Computed properties of Ba2AuS2Br (R-3m)

Ba2AuS2Br was built from Ba2AuO2Br (R-3m; itself a constructed crystal) by replacing O by S.

VASP relaxed the cell in r2SCAN, with PBE PAW potentials (S, Br, Ba_sv_GW, Au), a 520 eV cutoff, Gaussian smearing of 0.02 eV. A copy was also relaxed with the hybrid HSE06 (VASP), PBEsol (GPAW) and the machine-learned potential SevenNet-0.

Computing times, on virtual CPUs of a shared Intel Xeon server
Method | k-points | One run
r2SCAN (VASP) | 7×7×7 | not given
r2SCAN (GPAW) | 7×7×7 | 27 min on 6 CPUs
PBEsol (GPAW) | 7×7×7 | 5.9 min on 8 CPUs
SCAN (VASP) | 7×7×7 | not given
HSE06 (VASP) | 4×4×4 | not given
DD-RSH-CAM (VASP) | 4×4×4 | not given
SevenNet-0 | n/a | under 1 s on 1 CPU
One run is the wall time to compute the 6-atom cell from scratch, at fixed geometry with those k-points, plus any analysis of its bands, orbitals and charges, which differs between methods. One run of DD-RSH-CAM (VASP) leaves out the run for its permittivity. Semilocal runs correct the energies, forces and stresses of HSE06 (VASP) for a coarse k-mesh, and a single run's time leaves them out.

The formation energy's elemental references include the Br2 molecule and the S8 molecule. The HSE06 k-mesh is coarse, which can put its gap about 0.05 eV off.

Property | Method and value
Band gap (eV) | r2SCAN gives 2.77, HSE06 gives 3.45, PBEsol gives 2.32
Formation energy (eV/atom) | r2SCAN gives −1.824, HSE06 gives −1.757, PBEsol gives −1.570, SevenNet-0 gives −1.666
Volume per atom (Å³) | r2SCAN gives 37.88, HSE06 gives 38.23, PBEsol gives 36.72, SevenNet-0 gives 38.01
Harmonic-mean electron mass (m_e) | r2SCAN gives 0.716, HSE06 gives 0.628, PBEsol gives 0.671
Harmonic-mean hole mass (m_e) | HSE06 gives 3.10
Highest TO phonon at Γ (cm⁻¹) | PBEsol gives 354, SevenNet-0 gives 355

In r2SCAN the gap is indirect; the valence edge is mainly S p and Au d. The hybrid DD-RSH-CAM in the program VASP disagrees on the band gap, giving 4.48 eV.

At 0 K, PBEsol finds almost no stiffness against one strain.

The crystal is trigonal (R-3m). Its primitive cell in fractional coordinates:
a, b, c = 5.061, 5.061, 10.657 Å; α, β, γ = 103.74°, 103.74°, 60°
S 0.0744 0.0744 0.2232
S 0.9256 0.9256 0.7768
Br 0.5 0.5 0.5
Ba 0.2352 0.2352 0.7055
Ba 0.7648 0.7648 0.2945
Au 0 0 0

Ba has 3 Br at 3.60 and 3 S at 3.01 Å.